Relaxed structures from a DFT study of interstitial H near the interface of amorphous Al2O3 on amorphous InGaZn4O7

They can include metastable forms and reference structures, such as a clean host or a free molecule. Learned potentials proposed many of the starting structures, and made any amorphous part.

A periodic cell (Al52Ga11HIn11O155Zn44, charge +1), relaxed in r2SCAN:
274
Lattice="11 0 0 0 11 0 0 0 25.5228" pbc="T T T"
Al 3.606 1.385 0.023
Zn 3.55 4.396 0.034
O 5.498 3.898 0.15
O 8.554 7.758 0.162
Zn 0.537 1.313 0.282
Al 10.664 4.596 0.391
Zn 2.219 7.027 0.428
Zn 5.078 8.634 0.375
Ga 6.614 0.501 0.509
Zn 10.502 7.912 0.47
O 6.981 9.732 0.576
In 7.546 5.814 0.668
O 3.199 8.873 0.784
Zn 8.59 2.29 1.424
O 2.974 5.604 1.42
O 5.989 7.196 1.41
O 3.921 1.909 1.675
O 10.387 1.554 1.863
O 6.839 1.37 2.107
O 7.748 3.976 2.058
O 0.873 7.614 2.094
In 7.733 8.45 2.122
O 10.833 4.491 2.174
In 5.684 3.209 2.278
Zn 4.445 6.521 2.384
O 8.655 6.585 2.538
Zn 1.356 5.701 2.603
Zn 2.365 8.93 2.657
Zn 10.726 10.888 2.839
Ga 3.034 0.974 3.041
O 9.531 9.357 2.951
O 1.668 10.71 2.956
Zn 0.315 2.777 3.19
O 4.854 4.887 3.326
In 8.936 4.822 3.642
Zn 10.494 7.702 3.557
O 3.784 7.914 3.618
O 6.935 9.588 3.643
O 4.388 0 3.802
Zn 6.298 0.629 3.849
O 2.152 2.451 3.8
O 5.481 2.521 4.379
Zn 5.258 8.954 4.448
O 1.951 5.47 4.458
Ga 8.628 10.017 4.6
O 10.188 3.363 4.724
In 3.42 3.846 4.69
O 10.271 0.16 4.806
Zn 5.73 5.758 4.838
O 0.922 8.383 4.86
O 9.96 6.301 5.024
Zn 2.603 7.309 5.088
O 7.656 0.444 5.345
O 7.559 5.026 5.276
Zn 0.959 10.309 5.349
O 6.345 7.395 5.568
Zn 4.297 0.544 5.681
In 0.377 4.821 5.758
O 8.921 8.632 5.777
Zn 9.434 1.585 5.914
Ga 8.119 6.867 5.915
O 4.653 4.667 6.104
O 2.451 0.257 6.179
In 6.454 3.244 6.182
O 5.05 9.771 6.203
In 10.736 7.928 6.623
O 1.855 3.589 6.661
O 3.275 7.732 6.838
Zn 6.64 10.812 6.91
O 5.398 1.469 7.028
Zn 1.548 1.665 7.035
O 8.207 2.471 7.14
Zn 5.377 8.168 7.254
O 0.593 6.158 7.436
O 0.77 9.527 7.413
Zn 2.87 9.612 7.391
O 10.728 1.493 7.587
O 8.769 6.907 7.727
Zn 4.7 5.127 7.987
O 6.264 4.042 8.213
Zn 2.367 6.797 8.227
O 6.767 9.61 8.415
Zn 9.726 2.873 8.536
Ga 1.998 3.845 8.526
O 5.617 6.765 8.538
Zn 4.254 1.191 8.571
Zn 0.069 10.851 8.637
Zn 7.015 2.352 8.786
O 2.587 2.13 8.902
Zn 7.316 5.625 8.858
O 3.87 10.306 8.921
Zn 10.266 5.722 8.955
O 3.136 5.133 9.137
In 8.359 8.513 9.169
O 8.812 4.474 9.335
O 0.419 4.009 9.421
O 9.545 10.141 9.689
O 2.36 7.744 9.846
O 5.709 1.394 9.926
O 8.585 2.042 10.061
Zn 5.711 10.231 10.068
O 10.439 7.156 10.248
O 1.18 10.973 10.254
O 7.543 7.07 10.426
Zn 5.537 7.284 10.396
In 2.861 9.614 10.685
Ga 8.584 0.375 10.815
In 2.155 1.703 10.985
Ga 8.443 3.679 11.097
Ga 1.084 7.269 11.05
Zn 3.48 5.119 11.213
O 4.779 8.846 11.248
O 6.619 3.909 11.327
O 7.21 10.334 11.322
Ga 5.427 2.479 11.373
Zn 0.431 4.398 11.379
Zn 10.807 9.988 11.415
O 3.726 3.198 11.551
Zn 8.995 6.943 11.738
O 3.495 0.317 11.811
O 9.626 4.937 11.837
O 4.949 6.145 11.942
O 1.715 5.778 12.042
O 1.205 8.81 12.051
O 9.786 0.416 12.195
O 0.735 2.663 12.177
Zn 6.485 5.308 12.749
O 9.415 8.633 12.666
O 8.456 2.634 12.852
Zn 4.75 7.848 12.978
Zn 7.761 9.581 13.011
O 5.642 1.624 13.111
Ga 10.184 1.982 13.137
Al 4.132 0.529 13.411
O 8.015 6.221 13.602
Zn 0.032 8.563 13.697
Zn 9.679 5.267 13.79
O 3.026 7.527 13.879
Zn 4.292 3.273 13.985
Al 2.016 6.071 14.01
Ga 7.112 2.43 14.081
O 6.355 8.315 14.113
Zn 1.573 2.67 14.153
O 2.701 4.423 14.229
O 0.241 6.641 14.245
O 3.198 1.652 14.293
O 6.181 4.076 14.308
O 4.245 9.98 14.332
O 0.199 1.239 14.433
O 10.481 3.692 14.409
O 7.216 10.643 14.587
O 1.253 9.612 14.846
Al 2.876 8.916 14.939
Al 7.595 7.301 14.958
Al 5.81 9.753 15.246
Al 0.379 10.984 15.562
O 7.807 1.898 15.726
O 9.078 7.779 15.839
Al 8.15 0.192 15.943
O 9.718 10.4 15.948
Al 5.9 4.773 16.023
O 4.357 5.69 15.995
O 1.858 6.017 16.026
O 4.556 3.244 16.097
Al 10.718 3.718 16.125
Al 2.972 4.419 16.13
Al 0.201 6.68 16.073
O 6.837 6.373 16.233
O 1.47 3.25 16.271
O 5.311 0.155 16.56
O 10.114 5.378 16.606
O 3.208 8.412 16.591
O 6.445 8.938 16.704
Al 4.796 1.789 17.046
O 7.402 4.145 16.959
Al 9.744 8.94 16.953
O 0.902 0.516 17.081
O 0.346 8.179 17.076
O 9.83 2.786 17.285
Al 3.491 6.501 17.364
Al 1.604 1.991 17.539
Al 7.914 2.498 17.506
Al 8.519 5.391 17.511
O 7.752 0.116 17.713
Al 6.415 7.48 17.781
Al 1.94 8.657 17.827
O 3.279 1.552 17.949
O 3.111 4.698 17.933
Al 6.094 10.289 17.977
O 6.11 2.368 18.132
O 5.004 6.59 18.419
O 7.768 6.618 18.566
O 2.411 7.183 18.621
O 9.463 9.429 18.645
O 1.095 2.949 18.941
O 2.26 10.032 18.852
Al 10.165 3.083 19.111
O 9.161 4.59 19.082
O 5.949 8.856 19.059
Al 8.948 0.137 19.225
O 8.708 1.934 19.201
Al 3.344 0.372 19.271
O 5.108 0.189 19.377
Al 2.489 4.199 19.461
Al 5.723 3.122 19.662
O 6.436 4.708 20.022
Al 5.176 5.941 20.048
O 1.127 5.296 20.085
Al 8.175 5.638 20.135
O 0.718 8.417 20.129
Al 9.989 8.512 20.05
O 10.662 0.254 20.236
O 4.013 3.007 20.19
Al 1.996 6.982 20.325
Al 1.179 10.148 20.401
H 7.494 2.077 20.5
O 9.323 7.005 20.461
Al 5.016 8.636 20.546
O 7.781 10.699 20.534
O 3.566 5.536 20.631
O 2.398 0.46 20.779
O 6.552 2.064 20.838
Al 6.148 0.29 20.89
O 10.517 3.025 20.942
O 3.287 8.337 20.97
O 5.838 7.155 21.172
Al 0.549 4.352 21.418
Al 10.741 1.418 21.659
O 9.564 9.177 21.661
O 5.284 9.951 21.662
Al 3.813 2.801 21.961
O 2.202 3.717 22.035
O 8.412 5.529 22.02
O 1.833 6.647 22.141
Al 9.038 7.287 22.191
Al 8.422 10.453 22.213
O 0.954 10.071 22.355
O 9.215 1.122 22.491
Al 3.3 5.424 22.524
Al 2.346 0.324 22.571
O 4.006 1.186 22.631
Al 2.957 8.114 22.748
O 4.689 4.121 22.801
O 6.808 0.351 22.905
O 1.055 1.634 22.929
O 10.829 4.734 23.002
O 7.636 7.95 22.985
Al 5.979 7.236 23.067
O 4.208 6.883 23.161
O 10.441 7.47 23.282
O 7.541 3.372 23.39
Al 8.954 4.565 23.356
Al 10.615 9.3 23.376
Al 5.072 10.561 23.376
Al 7.89 1.651 23.541
O 3.256 9.889 23.48
Al 0.836 6.367 23.688
Al 1.555 3.298 23.819
O 8.949 9.957 23.89
Al 6.025 4.221 23.986
O 2.266 5.096 24.064
O 5.76 8.885 24.087
O 6.533 5.884 24.18
O 1.943 7.883 24.233
Al 7.694 8.889 24.558
O 3.032 2.746 24.655
O 5.036 0.455 25.037
Al 2.108 9.594 25.023
O 9.07 4.733 25.131
O 0.286 9.542 25.089
O 0.4 3.16 25.193
O 7.998 1.455 25.262
O 0.341 6.15 25.444
O 2.163 0.355 25.466

A periodic cell (Al52Ga11HIn11O155Zn44, charge +1), relaxed in r2SCAN:
274
Lattice="11 0 0 0 11 0 0 0 25.5228" pbc="T T T"
Al 3.637 1.364 0.064
Zn 3.583 4.406 0.066
Zn 0.576 1.353 0.246
O 5.538 3.915 0.179
O 8.579 7.769 0.164
Al 10.695 4.596 0.358
Zn 2.246 6.988 0.39
Zn 5.096 8.635 0.384
Ga 6.65 0.507 0.519
Zn 10.526 7.924 0.476
O 7.012 9.737 0.573
In 7.571 5.82 0.685
O 3.213 8.855 0.786
Zn 8.629 2.302 1.433
O 3 5.617 1.446
O 6.016 7.207 1.426
O 3.972 1.882 1.716
O 10.434 1.565 1.849
O 6.884 1.37 2.121
O 7.777 3.978 2.076
O 10.869 4.486 2.146
O 0.884 7.617 2.094
In 7.76 8.46 2.123
In 5.718 3.206 2.294
Zn 4.473 6.528 2.397
O 8.685 6.595 2.55
Zn 1.368 5.71 2.6
Zn 2.381 8.913 2.646
Zn 10.746 10.902 2.825
O 9.559 9.366 2.955
O 1.693 10.693 3.028
Ga 3.066 0.963 3.071
Zn 0.349 2.79 3.18
O 4.884 4.888 3.335
In 8.962 4.828 3.648
Zn 10.512 7.702 3.555
O 3.809 7.919 3.629
O 6.966 9.589 3.654
O 2.179 2.447 3.813
O 4.424 10.991 3.829
Zn 6.331 0.627 3.858
O 5.507 2.518 4.395
O 1.969 5.473 4.459
Zn 5.279 8.966 4.456
Ga 8.662 10.019 4.607
O 10.219 3.374 4.717
In 3.443 3.854 4.686
O 10.3 0.167 4.804
Zn 5.754 5.767 4.846
O 0.948 8.383 4.86
O 9.98 6.31 5.034
Zn 2.629 7.308 5.092
O 7.583 5.033 5.282
Zn 1.024 10.323 5.279
O 7.685 0.441 5.36
O 6.369 7.4 5.579
Zn 4.332 0.552 5.702
In 0.399 4.83 5.763
O 8.946 8.641 5.796
Zn 9.456 1.582 5.916
Ga 8.144 6.872 5.923
O 4.67 4.673 6.108
O 2.479 0.265 6.184
In 6.478 3.255 6.184
O 5.071 9.771 6.22
In 10.772 7.948 6.618
O 1.866 3.592 6.671
O 3.292 7.73 6.846
Zn 6.668 10.802 6.917
Zn 1.554 1.665 7.026
O 5.433 1.471 7.054
O 8.23 2.482 7.136
Zn 5.388 8.161 7.258
O 0.607 6.168 7.444
O 0.806 9.527 7.43
Zn 2.882 9.614 7.396
O 10.742 1.494 7.594
O 8.775 6.899 7.74
Zn 4.711 5.125 7.992
O 6.278 4.042 8.219
Zn 2.382 6.802 8.238
O 6.785 9.612 8.43
Zn 9.73 2.876 8.532
Ga 2.008 3.842 8.534
Zn 4.258 1.187 8.575
O 5.625 6.765 8.55
Zn 0.085 10.849 8.635
Zn 7.011 2.335 8.773
O 2.598 2.129 8.916
Zn 7.327 5.628 8.858
O 3.883 10.302 8.935
Zn 10.276 5.726 8.952
O 3.148 5.13 9.145
In 8.375 8.508 9.171
O 8.823 4.477 9.34
O 0.43 4.008 9.432
O 9.561 10.136 9.696
O 5.708 1.391 9.938
O 2.385 7.736 9.867
O 8.585 2.037 10.047
Zn 5.724 10.231 10.072
O 10.453 7.148 10.26
O 1.191 10.973 10.26
O 7.552 7.073 10.438
Zn 5.545 7.294 10.404
In 2.872 9.616 10.696
Ga 8.595 0.376 10.811
In 2.153 1.705 10.994
Ga 8.443 3.674 11.085
Ga 1.098 7.264 11.059
Zn 3.485 5.123 11.213
O 6.617 3.91 11.329
O 4.793 8.855 11.269
O 7.221 10.339 11.329
Ga 5.423 2.482 11.374
Zn 0.437 4.396 11.384
Zn 10.82 9.988 11.414
O 3.725 3.2 11.575
Zn 9.008 6.935 11.742
O 3.473 0.315 11.85
O 9.629 4.924 11.844
O 4.95 6.152 11.947
O 1.722 5.773 12.054
O 1.21 8.807 12.059
O 9.796 0.413 12.196
O 0.743 2.667 12.208
Zn 6.486 5.311 12.741
O 9.419 8.618 12.689
O 8.446 2.613 12.822
Zn 4.76 7.848 12.992
Zn 7.781 9.588 13.008
O 5.633 1.626 13.114
Ga 10.179 1.979 13.145
Al 4.135 0.527 13.438
O 8.013 6.204 13.609
Zn 0.049 8.548 13.699
Zn 9.678 5.241 13.789
O 3.028 7.521 13.886
Ga 7.103 2.445 14.05
Zn 4.285 3.278 13.995
Al 2.01 6.066 14.021
O 6.366 8.31 14.149
Zn 1.58 2.639 14.171
O 2.688 4.41 14.245
O 0.221 6.615 14.236
O 6.169 4.085 14.307
O 0.195 1.215 14.439
O 3.218 1.644 14.351
O 10.398 3.638 14.442
O 4.267 9.979 14.366
O 7.238 10.652 14.577
O 1.266 9.594 14.867
Al 7.613 7.283 14.962
Al 2.894 8.905 14.953
Al 5.85 9.757 15.262
Al 0.38 10.96 15.567
O 7.814 1.914 15.688
O 9.123 7.708 15.849
Al 8.177 0.209 15.925
O 9.714 10.361 15.941
Al 5.881 4.785 16.024
O 4.344 5.702 15.992
O 1.832 6.02 16.012
O 4.577 3.26 16.132
Al 2.941 4.439 16.14
Al 0.158 6.659 16.069
Al 10.668 3.656 16.151
O 1.436 3.238 16.269
O 6.835 6.388 16.252
O 5.383 0.172 16.571
O 10.105 5.326 16.632
O 3.225 8.407 16.606
O 6.575 8.995 16.734
O 7.384 4.147 16.959
Al 9.74 8.91 16.953
O 0.859 0.524 17.09
Al 4.807 1.79 17.055
O 0.34 8.158 17.091
Al 7.868 2.49 17.45
O 9.774 2.731 17.359
Al 3.507 6.505 17.384
Al 1.611 1.98 17.531
Al 8.502 5.393 17.523
O 7.841 0.272 17.734
Al 6.441 7.508 17.801
Al 1.936 8.641 17.829
O 3.28 1.52 17.92
O 3.087 4.72 17.929
Al 6.148 10.327 18.008
O 6.136 2.347 18.178
O 5.025 6.612 18.422
O 7.783 6.629 18.584
O 2.425 7.188 18.631
O 9.426 9.406 18.645
O 2.238 10.034 18.831
O 1.095 2.959 18.912
Al 10.262 3.181 19.133
O 9.151 4.593 19.097
O 5.995 8.873 19.068
Al 3.343 0.346 19.249
Al 8.999 0.103 19.25
O 5.107 0.174 19.349
O 8.729 2.002 19.349
Al 2.509 4.207 19.486
Al 5.678 3.129 19.675
O 6.433 4.702 20.015
Al 10.001 8.482 20.04
O 3.915 3.096 20.105
O 1.122 5.296 20.073
Al 5.184 5.958 20.056
O 0.727 8.425 20.133
O 10.663 0.284 20.2
H 8.299 2.169 20.201
Al 8.171 5.648 20.157
Al 2.027 6.968 20.336
Al 1.184 10.151 20.401
O 9.373 6.969 20.473
O 7.753 10.857 20.525
O 3.569 5.582 20.627
Al 5.043 8.657 20.559
O 2.429 0.441 20.774
Al 6.095 0.371 20.912
O 10.561 3.046 20.958
O 3.31 8.348 20.977
O 5.952 2.122 21.107
O 5.864 7.171 21.17
Al 0.583 4.397 21.463
O 9.495 9.201 21.594
Al 10.787 1.427 21.68
O 5.305 9.979 21.667
Al 4.284 2.655 21.847
O 8.349 5.561 22.026
O 2.194 3.785 22.061
O 1.835 6.647 22.143
Al 9.035 7.311 22.187
Al 8.401 10.489 22.207
O 0.905 10.134 22.331
O 9.232 1.15 22.472
Al 3.294 5.345 22.52
Al 2.361 0.338 22.572
O 3.994 1.149 22.723
O 4.732 4.101 22.811
Al 2.985 8.076 22.755
O 6.838 0.353 22.947
O 1.093 1.64 22.941
O 10.772 4.851 22.977
O 7.638 7.963 22.997
Al 5.987 7.228 23.078
O 4.224 6.838 23.151
O 10.445 7.529 23.262
O 7.562 3.384 23.397
Al 8.943 4.613 23.36
Al 10.622 9.337 23.39
Al 5.068 10.563 23.394
O 3.241 9.869 23.477
Al 7.918 1.666 23.556
Al 0.821 6.383 23.674
Al 1.675 3.279 23.798
O 8.964 9.974 23.872
Al 6.051 4.231 24.01
O 2.291 5.107 24.103
O 5.753 8.881 24.092
O 6.559 5.893 24.202
O 1.948 7.883 24.229
Al 7.714 8.9 24.558
O 3.07 2.748 24.748
Al 2.127 9.588 25.027
O 5.06 0.431 25.073
O 0.424 3.177 25.122
O 9.08 4.739 25.14
O 0.304 9.558 25.089
O 8.032 1.469 25.276
O 0.342 6.169 25.433
O 2.189 0.342 25.51

A periodic cell (Al52Ga11HIn11O155Zn44, charge +1), relaxed in r2SCAN:
274
Lattice="11 0 0 0 11 0 0 0 25.5228" pbc="T T T"
Al 3.664 1.374 0.037
Zn 3.474 4.417 0.112
Zn 0.588 1.368 0.236
O 8.596 7.734 0.208
O 5.468 4.011 0.252
Al 10.656 4.589 0.337
Zn 5.123 8.62 0.326
Zn 2.211 6.993 0.436
Ga 6.672 0.456 0.534
Zn 10.522 7.928 0.583
O 6.993 9.677 0.553
In 7.541 5.735 0.789
O 3.279 8.875 0.827
O 5.993 7.144 1.354
Zn 8.637 2.261 1.482
O 2.956 5.623 1.492
O 3.97 1.879 1.7
O 10.463 1.551 1.852
O 6.859 1.335 2.13
O 7.758 3.906 2.142
O 10.848 4.465 2.131
O 0.892 7.612 2.132
In 7.747 8.423 2.124
In 5.69 3.173 2.332
Zn 4.471 6.51 2.396
Zn 1.324 5.688 2.63
O 8.575 6.536 2.589
Zn 2.424 8.912 2.675
Zn 10.765 10.867 2.798
O 9.565 9.332 2.929
O 1.703 10.681 3.001
Ga 3.065 0.956 3.059
Zn 0.352 2.776 3.183
O 4.884 4.88 3.351
Zn 10.54 7.724 3.626
O 3.826 7.893 3.645
O 6.967 9.572 3.639
In 8.953 4.793 3.687
O 2.185 2.443 3.801
O 4.414 10.976 3.82
Zn 6.317 0.603 3.867
O 5.478 2.498 4.417
O 1.963 5.467 4.473
Zn 5.289 8.947 4.468
Ga 8.663 10.014 4.585
O 10.227 3.353 4.729
In 3.432 3.847 4.707
O 10.294 0.155 4.778
Zn 5.753 5.76 4.86
O 0.958 8.378 4.903
O 9.985 6.287 5.018
Zn 2.634 7.294 5.107
O 7.684 0.427 5.349
O 7.58 5.021 5.319
Zn 0.997 10.319 5.316
O 6.373 7.397 5.583
Zn 4.327 0.548 5.696
O 8.969 8.619 5.742
In 0.397 4.822 5.775
Zn 9.456 1.573 5.911
Ga 8.146 6.87 5.921
O 4.667 4.669 6.119
O 2.476 0.262 6.177
In 6.466 3.245 6.2
O 5.079 9.774 6.214
O 1.878 3.588 6.661
In 10.758 7.944 6.664
O 3.301 7.736 6.853
Zn 6.67 10.806 6.919
Zn 1.565 1.662 7.035
O 5.43 1.462 7.051
O 8.223 2.461 7.139
Zn 5.4 8.173 7.27
O 0.615 6.161 7.445
O 0.793 9.547 7.426
Zn 2.88 9.615 7.393
O 10.742 1.502 7.577
O 8.809 6.933 7.729
Zn 4.708 5.119 8.001
O 6.271 4.032 8.23
Zn 2.39 6.8 8.237
O 6.784 9.597 8.419
Zn 9.73 2.877 8.53
Ga 2.006 3.847 8.526
O 5.629 6.757 8.544
Zn 4.265 1.192 8.578
Zn 0.077 10.868 8.637
Zn 7.021 2.336 8.786
O 2.599 2.133 8.898
Zn 7.316 5.623 8.872
O 3.881 10.307 8.923
Zn 10.27 5.729 8.954
O 3.142 5.133 9.145
In 8.379 8.517 9.196
O 8.816 4.48 9.328
O 0.42 4.012 9.408
O 9.553 10.16 9.687
O 5.717 1.39 9.936
O 2.361 7.75 9.851
O 8.59 2.049 10.062
Zn 5.714 10.229 10.064
O 10.437 7.173 10.238
O 1.188 10.985 10.252
O 7.543 7.067 10.429
Zn 5.537 7.286 10.399
In 2.863 9.622 10.684
Ga 8.582 0.382 10.815
In 2.164 1.712 10.98
Ga 1.079 7.284 11.05
Ga 8.441 3.688 11.093
Zn 3.473 5.122 11.216
O 4.779 8.849 11.244
O 6.617 3.917 11.326
O 7.219 10.32 11.31
Ga 5.429 2.483 11.375
Zn 0.426 4.409 11.368
Zn 10.815 10.017 11.413
O 3.73 3.203 11.55
Zn 8.993 6.945 11.738
O 3.499 0.327 11.807
O 9.623 4.953 11.824
O 4.941 6.147 11.938
O 1.708 5.787 12.036
O 1.202 8.826 12.047
O 0.74 2.675 12.149
O 9.778 0.43 12.199
O 9.404 8.638 12.649
Zn 6.473 5.311 12.747
O 8.457 2.656 12.856
Zn 4.726 7.849 12.97
Zn 7.754 9.578 13.009
O 5.651 1.62 13.104
Ga 10.192 2.005 13.124
Al 4.134 0.539 13.407
O 7.999 6.217 13.603
Zn 0.014 8.589 13.686
Zn 9.676 5.286 13.779
O 3.011 7.534 13.877
Zn 4.287 3.289 13.993
Al 2.005 6.079 14.001
Ga 7.105 2.442 14.076
Zn 1.586 2.692 14.139
O 6.319 8.294 14.108
O 2.714 4.446 14.233
O 0.231 6.667 14.219
O 3.213 1.668 14.294
O 6.157 4.08 14.311
O 4.219 9.979 14.309
O 0.229 1.25 14.392
O 10.522 3.713 14.352
O 7.199 10.609 14.585
O 1.23 9.621 14.843
Al 7.563 7.302 14.949
Al 2.853 8.925 14.931
Al 5.773 9.743 15.231
Al 0.369 0.011 15.541
O 7.783 1.891 15.717
O 9.021 7.838 15.808
Al 8.126 0.19 15.931
O 9.711 10.431 15.917
Al 5.865 4.751 16.039
O 4.354 5.711 16.039
O 1.833 6.026 16.011
Al 0.187 6.695 16.04
O 4.539 3.258 16.133
Al 10.725 3.756 16.075
Al 2.956 4.442 16.158
O 1.471 3.274 16.252
O 6.894 6.338 16.265
O 5.292 0.144 16.515
O 10.054 5.413 16.497
O 3.166 8.431 16.589
O 6.322 8.892 16.695
Al 9.717 8.974 16.918
Al 4.766 1.76 17.033
O 7.338 4.121 16.964
O 0.872 0.543 17.062
O 0.3 8.173 17.061
O 9.832 2.828 17.198
Al 8.446 5.433 17.391
Al 3.467 6.518 17.405
Al 1.569 2.017 17.525
Al 7.931 2.513 17.492
O 7.726 0.033 17.682
Al 6.407 7.502 17.818
Al 1.888 8.66 17.805
O 3.237 1.526 17.925
Al 6.063 10.263 17.945
O 3.049 4.739 17.969
O 6.095 2.281 18.141
O 4.978 6.653 18.447
O 7.824 6.684 18.559
O 2.382 7.226 18.643
O 9.442 9.402 18.626
O 1.04 2.97 18.916
O 2.114 10.024 18.85
O 9.139 4.611 18.95
O 8.751 1.927 19.071
Al 10.151 3.108 19.065
O 6.044 8.861 19.101
Al 8.937 0.16 19.209
Al 3.252 0.32 19.232
O 5.017 0.11 19.294
Al 2.394 4.211 19.516
Al 5.6 3.086 19.599
O 6.317 4.679 19.876
Al 8.145 5.599 20.014
Al 9.9 8.361 19.959
O 3.836 3.083 20.139
O 1.035 5.373 20.083
Al 5.099 5.937 20.051
O 0.63 8.386 20.201
O 10.638 0.3 20.269
Al 1.977 6.993 20.355
Al 1.083 10.14 20.441
O 7.735 10.905 20.514
Al 5.059 8.645 20.566
O 3.497 5.576 20.655
O 9.31 6.834 20.668
O 2.411 0.378 20.798
Al 6.073 0.359 20.768
O 10.465 3.101 20.93
O 3.333 8.328 21.007
O 5.908 2.095 21.058
O 5.861 7.123 21.175
O 9.345 9.192 21.441
Al 0.342 4.534 21.461
H 7.407 4.169 21.625
O 5.344 9.998 21.642
Al 10.748 1.512 21.654
O 8.075 4.865 21.696
Al 4.323 2.591 21.819
O 1.948 3.913 22.078
O 1.821 6.7 22.191
Al 9.222 7.606 22.244
Al 8.421 10.558 22.155
O 0.906 10.117 22.423
Al 3.191 5.332 22.521
Al 2.358 0.319 22.584
O 9.272 1.144 22.558
O 3.989 1.136 22.749
O 4.637 4.046 22.816
Al 3.016 8.059 22.795
O 1.1 1.641 22.915
O 10.437 5.159 22.909
O 6.878 0.316 23.021
Al 6.019 7.118 23.041
O 7.755 7.658 23.092
O 4.243 6.769 23.2
O 10.555 7.732 23.34
Al 5.123 10.576 23.361
O 7.413 3.269 23.528
Al 8.585 4.762 23.458
O 3.303 9.843 23.497
Al 7.949 1.613 23.637
Al 10.723 9.474 23.613
Al 0.778 6.435 23.702
Al 1.657 3.255 23.767
O 8.97 9.888 23.814
O 6.756 5.668 24.012
O 5.853 8.792 24.02
Al 5.915 4.116 24.064
O 2.217 5.119 24.134
O 1.979 7.909 24.3
Al 7.735 8.81 24.551
O 3.061 2.768 24.747
O 5.09 0.426 25.068
O 0.38 3.185 25.06
Al 2.201 9.601 25.079
O 9.007 4.694 25.206
O 8.117 1.368 25.346
O 0.355 9.622 25.274
O 0.285 6.183 25.448
O 2.218 0.369 25.468
